Relaxed surfaces of InSe4Tl3Sb2Te2 (P3m1)

Miller indices refer to the conventional cell with roughly a = 4.2 Å, c = 23.2 Å. A slab's termination, or an adsorbate's site, needn't be the most stable one. Unless it was free, the lattice is the bulk crystal's, which may come from another functional.

A (0001) slab (2 In, 4 Sb, 8 Se, 4 Te and 6 Tl atoms), relaxed in r2SCAN with the first 16 atoms held:
24
Lattice="4.233 0 0 0 7.3318 0 0 0 37.6172" pbc="T T F"
Sb 2.116 1.222 11.412
Sb 0 4.888 11.412
Te 0 0 13.233
Te 2.116 3.666 13.233
Tl 0 2.444 15.618
Tl 2.116 6.11 15.618
Se 2.116 1.222 17.817
Se 0 4.888 17.817
In 0 0 19.28
In 2.116 3.666 19.28
Se 0 2.444 20.741
Se 2.116 6.11 20.741
Tl 2.116 1.222 22.955
Tl 0 4.888 22.955
Se 0 0 25.123
Se 2.116 3.666 25.123
Tl 0 0.052 7.582
Te 0 2.475 9.624
Te 2.116 6.073 9.552
Sb 2.116 5.994 26.554
Sb 0 2.401 26.886
Se 0 4.853 28.296
Se 2.116 1.287 28.363
Tl 2.116 3.688 30.168

A (11-20) slab (5 In, 10 Sb, 20 Se, 10 Te and 15 Tl atoms), relaxed in r2SCAN with the first 12 atoms held:
60
Lattice="7.3318 0 0 0 23.2172 0 0 0 22.866" pbc="T T F"
Se 2.444 1.454 11.433
Tl 4.888 3.669 11.433
Se 0 5.837 11.433
Sb 2.444 7.412 11.433
Se 4.888 9.004 11.433
Tl 0 11.131 11.433
Te 2.444 13.527 11.433
Sb 4.888 15.343 11.433
Te 0 17.164 11.433
Tl 2.444 19.549 11.433
Se 4.888 21.748 11.433
In 0 23.211 11.433
Tl 7.29 11.131 6.988
Te 2.339 13.56 6.987
Te 0.163 17.317 7.094
Se 2.163 1.174 7.242
Tl 4.905 3.674 7.218
Se 4.786 8.987 7.212
Sb 4.706 14.991 7.219
Tl 2.405 19.477 7.166
Se 5.165 21.963 7.248
Se 7.071 5.629 7.384
Sb 2.669 7.604 7.424
In 7.325 23.189 7.822
Se 1.176 9.059 9.091
Sb 1.171 15.5 9.098
Te 3.816 16.958 9.148
Tl 6.098 19.586 9.125
Tl 1.24 3.556 9.182
Sb 6.18 7.281 9.195
Te 6.169 13.464 9.157
Se 3.536 5.933 9.338
Tl 3.65 11.184 9.331
In 3.66 23.187 9.286
Se 6 1.649 9.483
Se 1.301 21.521 9.502
Se 6 1.649 13.383
Se 1.301 21.521 13.364
Se 3.536 5.933 13.528
Tl 3.65 11.184 13.535
In 3.66 23.187 13.58
Tl 1.24 3.556 13.684
Sb 6.18 7.281 13.671
Te 6.169 13.464 13.709
Te 3.816 16.958 13.718
Tl 6.098 19.586 13.741
Se 1.176 9.059 13.775
Sb 1.171 15.5 13.768
In 7.325 23.189 15.044
Sb 2.669 7.604 15.442
Se 7.071 5.629 15.482
Se 2.163 1.174 15.624
Tl 4.905 3.674 15.648
Sb 4.706 14.991 15.647
Se 5.165 21.963 15.618
Se 4.786 8.987 15.654
Tl 2.405 19.477 15.7
Te 0.163 17.317 15.772
Tl 7.29 11.131 15.878
Te 2.339 13.56 15.879

A (0001) slab (1 In, 2 Sb, 4 Se, 2 Te and 3 Tl atoms), relaxed in r2SCAN with the first 6 atoms held:
12
Lattice="4.233 0 0 -2.1165 3.6659 0 0 0 35.2326" pbc="T T F"
Se 0 2.444 12.323
Tl 2.116 1.222 14.537
Se 0 0 16.706
Sb 0 2.444 18.281
Se 2.116 1.222 19.872
Tl 0 0 21.999
Tl 0 2.444 7.408
Se 2.116 1.222 9.247
In 0 0 10.931
Te 0 2.444 24.283
Sb 2.116 1.222 26.192
Te 0 0 27.926

A (01-14) slab (4 In, 8 Sb, 16 Se, 8 Te and 12 Tl atoms), relaxed in r2SCAN with the first 24 atoms held:
48
Lattice="4.233 0 0 0 27.4601 0 0 0 24.3048" pbc="T T F"
Se 2.116 21.65 10.299
Tl 0 19.138 10.441
Se 2.116 2.978 10.531
Te 2.116 12.089 10.557
Sb 0 14.277 10.62
In 0 23.54 10.551
Tl 0 0.492 10.655
Sb 0 4.962 10.723
Te 2.116 16.47 10.681
Tl 0 9.411 10.803
Se 2.116 25.427 10.805
Se 2.116 6.96 10.906
Se 0 23.608 13.399
Tl 2.116 21.096 13.54
Se 0 4.935 13.63
Te 0 14.047 13.656
Sb 2.116 16.235 13.72
In 2.116 25.497 13.651
Tl 2.116 2.449 13.755
Sb 2.116 6.919 13.822
Te 0 18.427 13.78
Tl 2.116 11.369 13.903
Se 0 27.385 13.904
Se 0 8.918 14.005
Se 0 19.867 7.243
Tl 2.116 16.954 7.354
Te 0 9.909 7.541
Te 0 14.36 7.612
Tl 2.116 25.961 7.575
Se 0 1.033 7.655
Tl 2.116 7.256 7.714
Sb 2.116 12.019 7.699
In 2.116 21.547 7.686
Se 0 23.534 7.747
Sb 2.116 2.881 7.859
Se 0 4.958 7.964
In 0 0.04 16.511
Se 2.116 25.537 16.474
Se 2.116 6.882 16.576
Sb 0 18.508 16.645
Tl 0 23.19 16.644
Sb 0 8.994 16.673
Te 2.116 16.171 16.723
Tl 0 4.462 16.811
Se 2.116 10.87 16.84
Te 2.116 20.596 16.879
Se 2.116 1.723 16.97
Tl 0 13.605 16.986

A (01-13) slab (4 In, 8 Sb, 16 Se, 8 Te and 12 Tl atoms), relaxed in r2SCAN with the first 17 atoms held:
48
Lattice="4.233 0 0 -2.1165 25.6902 0 0 0 27.4891" pbc="T T F"
Se 0 0.268 11.47
Tl 2.116 2.792 11.626
Se 0 5.275 11.803
Sb 2.116 7.222 12.233
Se 0 9.183 12.656
Tl 2.116 11.629 12.849
Te 0 14.317 12.928
Sb 2.116 16.482 13.255
Te 0 18.65 13.58
Tl 2.116 21.329 13.663
Se 0 23.839 13.826
In 2.116 25.684 14.304
Se 2.116 1.837 14.783
Tl 0 4.362 14.939
Se 2.116 6.844 15.116
Sb 0 8.791 15.546
Se 2.116 10.752 15.969
Se -0.666 20.973 7.286
In 1.488 22.293 8.14
Tl 0.022 1.156 8.282
Se 0.154 24.551 8.404
Se 2.171 3.679 8.728
Sb -0.215 5.503 9.138
Tl -0.001 9.888 9.448
Se 2.175 7.579 9.526
Te 2.119 12.458 9.711
Sb -0.06 14.556 10.097
Tl -0.197 19.617 10.137
Te 2.093 16.839 10.386
Se 1.985 22.192 10.801
In -0.03 24.157 11.06
Tl -0.013 13.231 16.182
Te 2.112 15.834 16.469
Sb -0.002 17.985 16.718
Te 2.11 20.216 17.023
Tl -0.011 22.959 17.086
Se 2.089 25.391 17.21
In 2.211 1.678 17.392
Se 0.13 3.265 18.092
Tl 2.105 5.981 18.193
Se 0.082 8.414 18.34
Sb 1.834 10.472 18.625
Se 0.084 12.41 19.085
Tl 2.066 14.817 19.596
Te 0.009 17.777 19.742
Sb 2.095 19.954 19.842
Te 0.01 22.205 20.326
Tl 2.119 24.537 20.29
